Relaxed structures: P42/mnm RuO2(100) on R3m BaTiO3(11-20)

3 cells of RuO2(100) on 2 of BaTiO3(11-20), with [01-1] along [1-102]; the film is strained by +5.0% and +3.6% in the plane and −5.8% along its normal. The learned potential PET-MAD placed the film on the substrate, for up to three pairs of terminations. DFT then relaxed up to 6 Å on each side of the interface, with the rest of the substrate held and the rest of the film rigid, and the same atoms of each slab alone.

The interface (14 Ba, 78 O, 18 Ru and 14 Ti atoms), relaxed in r2SCAN+rVV10:
124
Lattice="0.0153 5.6645 0 -8.0031 0 0 0 0 46.08" pbc="T T F"
O -6.028 4.232 6.808
O -2.026 4.232 6.808
Ba -4.006 5.642 7.84
Ba -0.004 5.642 7.84
O -4.043 2.667 7.983
O -0.041 2.667 7.983
Ti -5.999 3.031 8.063
Ti -1.997 3.031 8.063
O -6.046 1.244 9.324
O -2.044 1.244 9.324
O -6.033 4.158 9.475
O -2.031 4.158 9.475
Ti -5.945 0.079 10.782
Ti -1.943 0.079 10.782
Ba -3.997 2.823 10.838
Ba 0.005 2.823 10.838
O -4.062 5.612 10.785
O -0.061 5.612 10.785
O -6.042 1.338 12.203
O -2.04 1.338 12.203
O -6.034 4.17 12.238
O -2.033 4.17 12.238
O -4.062 2.771 13.634
O -0.06 2.771 13.634
Ti -5.956 2.886 13.634
Ti -1.955 2.886 13.634
Ba -3.989 5.661 13.634
Ba 0.013 5.661 13.634
O -6.034 4.17 15.03
O -2.033 4.17 15.03
O -6.042 1.338 15.065
O -2.04 1.338 15.065
Ti -5.964 0.054 16.461
Ti -1.962 0.054 16.461
Ba -3.997 2.829 16.461
Ba 0.005 2.829 16.461
O -4.054 5.604 16.461
O -0.053 5.604 16.461
O -6.042 1.338 17.857
O -2.04 1.338 17.857
O -6.034 4.17 17.892
O -2.033 4.17 17.892
O -4.062 2.771 19.288
O -0.06 2.771 19.288
Ti -5.956 2.886 19.288
Ti -1.955 2.886 19.288
Ba -3.989 5.661 19.288
Ba 0.013 5.661 19.288
O -6.039 1.343 20.74
O -2.045 1.339 20.731
O -6.031 4.173 20.65
O -2.035 4.167 20.705
Ti -1.96 0.051 22.081
Ba -7.958 2.813 22.11
Ba -4.026 2.822 22.068
O -4.034 5.605 22.142
O -0.092 5.606 22.093
Ti -5.936 0.026 22.18
O -6.08 4.188 23.443
O -6.082 1.287 23.577
O -2.027 1.325 23.553
O -1.987 4.203 23.656
O -4.128 2.711 24.623
Ti -1.928 2.804 24.846
Ba 0.014 5.626 24.881
O -0.08 2.68 24.994
Ti -5.87 2.9 24.978
Ba -3.931 5.609 25.016
O -5.933 4.59 26.004
O -2.637 3.391 26.459
O -2.315 0.806 26.755
O -5.507 2.321 26.814
O -0.19 4.38 27.179
Ru -3.522 2.252 27.754
Ru -6.349 4.03 27.795
Ru -0.984 0.257 28.023
O -4.476 3.866 28.547
O -7.102 0.06 28.663
O -1.808 1.982 28.727
O -4.432 1.038 29.002
O -7.13 2.911 29.122
O -1.82 4.755 29.15
Ru -6.248 1.287 29.901
Ru -3.644 5.056 29.897
Ru -0.951 3.149 29.963
O -0.088 1.516 30.777
O -2.791 3.422 30.795
O -5.423 5.306 30.753
O -2.79 0.583 31.166
O -5.417 2.48 31.173
O -0.081 4.363 31.185
Ru -0.955 0.323 32.027
Ru -3.622 2.209 32.027
Ru -6.274 4.104 32.026
O -7.136 0.071 32.865
O -1.796 1.959 32.865
O -4.458 3.848 32.865
O -4.469 1.016 33.281
O -7.131 2.904 33.281
O -1.791 4.792 33.281
Ru -6.285 1.261 34.128
Ru -0.945 3.149 34.128
Ru -3.607 5.037 34.128
O -0.102 1.519 34.973
O -2.765 3.407 34.973
O -5.427 5.295 34.973
O -2.773 0.578 35.392
O -5.435 2.466 35.392
O -0.095 4.354 35.392
Ru -0.955 0.319 36.234
Ru -3.618 2.207 36.234
Ru -6.28 4.095 36.234
O -7.151 0.047 37.099
O -1.81 1.935 37.099
O -4.473 3.823 37.099
O -4.444 1.037 37.52
O -7.107 2.925 37.52
O -1.766 4.813 37.52
Ru -6.339 1.19 38.353
Ru -0.998 3.078 38.353
Ru -3.661 4.966 38.353
O -7.984 1.693 39.244
O -2.643 3.581 39.244
O -5.306 5.47 39.244

The strained slab of P42/mnm RuO2(100) alone (36 O and 18 Ru atoms), relaxed in r2SCAN+rVV10:
54
Lattice="0.0153 5.6645 0 -8.0031 0 0 0 0 25.6" pbc="T T F"
O -2.653 0.757 6.647
O -5.316 2.645 6.647
O -7.978 4.533 6.647
Ru -1.005 0.262 7.53
Ru -3.667 2.15 7.53
Ru -6.33 4.038 7.531
O -7.109 0.119 8.357
O -1.769 2.007 8.357
O -4.431 3.895 8.357
O -4.478 1.007 8.794
O -7.14 2.895 8.794
O -1.8 4.783 8.794
Ru -6.286 1.278 9.642
Ru -0.946 3.167 9.642
Ru -3.608 5.055 9.642
O -0.102 1.532 10.495
O -2.765 3.42 10.495
O -5.427 5.308 10.495
O -2.776 0.586 10.9
O -5.438 2.474 10.9
O -0.098 4.362 10.9
Ru -0.959 0.326 11.754
Ru -3.621 2.214 11.754
Ru -6.284 4.103 11.754
O -7.139 0.076 12.59
O -1.799 1.964 12.59
O -4.461 3.852 12.59
O -4.472 1.02 13.005
O -7.134 2.908 13.005
O -1.794 4.796 13.005
Ru -6.289 1.266 13.852
Ru -0.948 3.154 13.852
Ru -3.611 5.042 13.852
O -0.105 1.524 14.697
O -2.768 3.412 14.697
O -5.43 5.3 14.697
O -2.776 0.583 15.117
O -5.438 2.471 15.117
O -0.098 4.359 15.117
Ru -0.958 0.323 15.959
Ru -3.621 2.212 15.959
Ru -6.283 4.1 15.959
O -7.154 0.051 16.823
O -1.813 1.94 16.823
O -4.476 3.828 16.823
O -4.447 1.041 17.245
O -7.11 2.929 17.245
O -1.769 4.817 17.245
Ru -6.342 1.194 18.078
Ru -1.001 3.082 18.078
Ru -3.664 4.97 18.078
O -7.987 1.698 18.969
O -2.647 3.586 18.969
O -5.309 5.474 18.969
